Relaxed structures: Pm-3m TbMg(110) on Cmc21 Si2N2O(110)

4 cells of TbMg(110) on 3 of Si2N2O(110), with [1-10] along [1-10]; the film is strained by −2.6% and −4.0% in the plane and +1.7% along its normal. The learned potential PET-MAD placed the film on the substrate, for up to three pairs of terminations. DFT then relaxed up to 6 Å on each side of the interface, with the rest of the substrate held and the rest of the film rigid, and the same atoms of each slab alone.

The interface (20 Mg, 48 N, 24 O, 48 Si and 20 Tb atoms), relaxed in r2SCAN+rVV10:
160
Lattice="0 5.2174 0 -14.5465 0 0 0 0 43.2" pbc="T T F"
N -13.819 2.259 6.582
N -8.97 2.259 6.582
N -4.121 2.259 6.582
Si -12.316 2.621 6.999
Si -7.467 2.621 6.999
Si -2.618 2.621 6.999
O -11.732 4.103 7.109
O -6.883 4.103 7.109
O -2.034 4.103 7.109
N -11.366 1.462 7.741
N -6.517 1.462 7.741
N -1.668 1.462 7.741
Si -14.519 1.683 7.982
Si -9.67 1.683 7.982
Si -4.821 1.683 7.982
Si -12.12 0.007 8.262
Si -7.272 0.007 8.262
Si -2.423 0.007 8.262
N -13.802 0.19 8.55
N -8.953 0.19 8.55
N -4.104 0.19 8.55
O -14.326 2.77 9.217
O -9.477 2.77 9.217
O -4.628 2.77 9.217
Si -9.701 4.314 9.667
Si -4.852 4.314 9.667
Si -0.003 4.314 9.667
N -11.379 4.71 9.726
N -6.53 4.71 9.726
N -1.681 4.71 9.726
N -13.799 4.506 11.206
N -8.95 4.506 11.206
N -4.102 4.506 11.206
Si -12.126 4.879 11.269
Si -7.277 4.879 11.269
Si -2.429 4.879 11.269
O -11.867 1.174 11.8
O -7.019 1.174 11.8
O -2.17 1.174 11.8
N -11.373 3.775 12.361
N -6.524 3.775 12.361
N -1.675 3.775 12.361
Si -9.699 4.005 12.677
Si -4.85 4.005 12.677
Si -0.001 4.005 12.677
Si -12.123 2.328 12.914
Si -7.274 2.328 12.914
Si -2.425 2.328 12.914
N -13.797 2.558 13.231
N -8.948 2.558 13.231
N -4.1 2.558 13.231
O -14.292 5.16 13.791
O -9.443 5.16 13.791
O -4.594 5.16 13.791
Si -9.699 1.455 14.326
Si -4.85 1.455 14.326
Si -0.001 1.455 14.326
N -11.373 1.84 14.391
N -6.524 1.84 14.391
N -1.675 1.84 14.391
N -13.797 1.605 15.868
N -8.948 1.605 15.868
N -4.1 1.605 15.868
Si -12.123 1.991 15.933
Si -7.274 1.991 15.933
Si -2.425 1.991 15.933
O -11.867 3.503 16.468
O -7.019 3.503 16.468
O -2.17 3.503 16.468
N -11.373 0.887 17.029
N -6.524 0.887 17.029
N -1.675 0.887 17.029
Si -9.699 1.118 17.345
Si -4.85 1.118 17.345
Si -0.001 1.118 17.345
Si -12.123 4.658 17.583
Si -7.274 4.658 17.583
Si -2.425 4.658 17.583
N -13.797 4.888 17.899
N -8.948 4.888 17.899
N -4.1 4.888 17.899
O -14.292 2.272 18.459
O -9.443 2.272 18.459
O -4.594 2.272 18.459
Si -9.697 3.784 18.993
Si -4.852 3.785 18.995
Si -0.004 3.779 18.986
N -1.677 4.135 19.04
N -11.371 4.176 19.066
N -6.527 4.176 19.064
N -13.795 3.908 20.534
N -8.952 3.92 20.545
N -4.101 3.946 20.542
Si -12.116 4.261 20.615
Si -7.269 4.294 20.618
Si -2.42 4.323 20.576
O -2.138 0.642 20.995
O -7.032 0.558 21.216
O -11.852 0.504 21.27
N -11.359 3.121 21.665
N -6.528 3.161 21.671
N -1.676 3.233 21.696
Si -14.54 3.401 21.998
Si -9.696 3.357 21.982
Si -4.853 3.358 21.98
Si -2.416 1.72 22.184
Si -12.066 1.698 22.345
Si -7.221 1.725 22.341
N -4.108 1.89 22.46
N -8.921 1.957 22.623
N -13.74 2.004 22.667
O -4.682 4.431 23.238
O -14.207 4.517 23.184
O -9.532 4.479 23.205
N -1.698 1.283 23.629
Si -4.793 0.843 23.744
Si -9.682 0.843 23.781
Si -0.066 0.864 23.782
N -6.446 1.373 23.814
N -11.314 1.436 23.876
Tb -13.046 3.05 24.989
Tb -2.001 2.832 25.352
Tb -9.392 3.214 25.369
Tb -5.592 3.069 25.469
Mg -7.413 0.594 25.622
Mg -11.444 0.533 25.92
Mg -3.745 0.448 26.161
Mg -0.058 0.475 26.329
Mg -11.175 3.126 28.061
Mg -7.492 3.132 28.148
Mg -0.104 3.113 28.135
Mg -3.823 3.113 28.226
Tb -9.276 0.537 28.483
Tb -5.718 0.534 28.563
Tb -12.818 0.539 28.717
Tb -2.009 0.537 28.668
Mg -11.095 0.541 31.19
Mg -7.459 0.541 31.19
Mg -3.822 0.541 31.19
Mg -0.186 0.541 31.19
Tb -12.914 3.149 31.19
Tb -9.277 3.149 31.19
Tb -5.641 3.149 31.19
Tb -2.004 3.149 31.19
Mg -11.096 3.151 33.857
Mg -7.459 3.151 33.857
Mg -3.822 3.151 33.857
Mg -0.186 3.151 33.857
Tb -12.922 0.54 33.959
Tb -9.285 0.54 33.959
Tb -5.648 0.54 33.959
Tb -2.012 0.54 33.959
Tb -12.913 3.14 36.512
Tb -9.276 3.14 36.512
Tb -5.639 3.14 36.512
Tb -2.003 3.14 36.512
Mg -11.096 0.532 36.687
Mg -7.46 0.532 36.687
Mg -3.823 0.532 36.687
Mg -0.186 0.532 36.687

The strained slab of Pm-3m TbMg(110) alone (20 Mg and 20 Tb atoms), relaxed in r2SCAN+rVV10:
40
Lattice="0 5.2174 0 -14.5465 0 0 0 0 25.6" pbc="T T F"
Mg -11.031 0.363 7.146
Mg -7.395 0.363 7.146
Mg -3.758 0.363 7.146
Mg -0.121 0.363 7.146
Tb -12.85 2.972 7.604
Tb -9.213 2.972 7.604
Tb -5.577 2.972 7.604
Tb -1.94 2.972 7.604
Tb -12.85 0.364 9.976
Tb -9.213 0.364 9.976
Tb -5.577 0.364 9.976
Tb -1.94 0.364 9.976
Mg -11.032 2.973 10.212
Mg -7.395 2.973 10.212
Mg -3.758 2.973 10.212
Mg -0.122 2.973 10.212
Mg -11.031 0.365 12.808
Mg -7.395 0.365 12.808
Mg -3.758 0.365 12.808
Mg -0.121 0.365 12.808
Tb -12.85 2.974 12.808
Tb -9.213 2.974 12.808
Tb -5.576 2.974 12.808
Tb -1.94 2.974 12.808
Mg -11.032 2.976 15.475
Mg -7.395 2.976 15.475
Mg -3.758 2.976 15.475
Mg -0.122 2.976 15.475
Tb -12.857 0.364 15.577
Tb -9.221 0.364 15.577
Tb -5.584 0.364 15.577
Tb -1.948 0.364 15.577
Tb -12.849 2.964 18.13
Tb -9.212 2.964 18.13
Tb -5.575 2.964 18.13
Tb -1.939 2.964 18.13
Mg -11.032 0.356 18.305
Mg -7.396 0.356 18.305
Mg -3.759 0.356 18.305
Mg -0.122 0.356 18.305
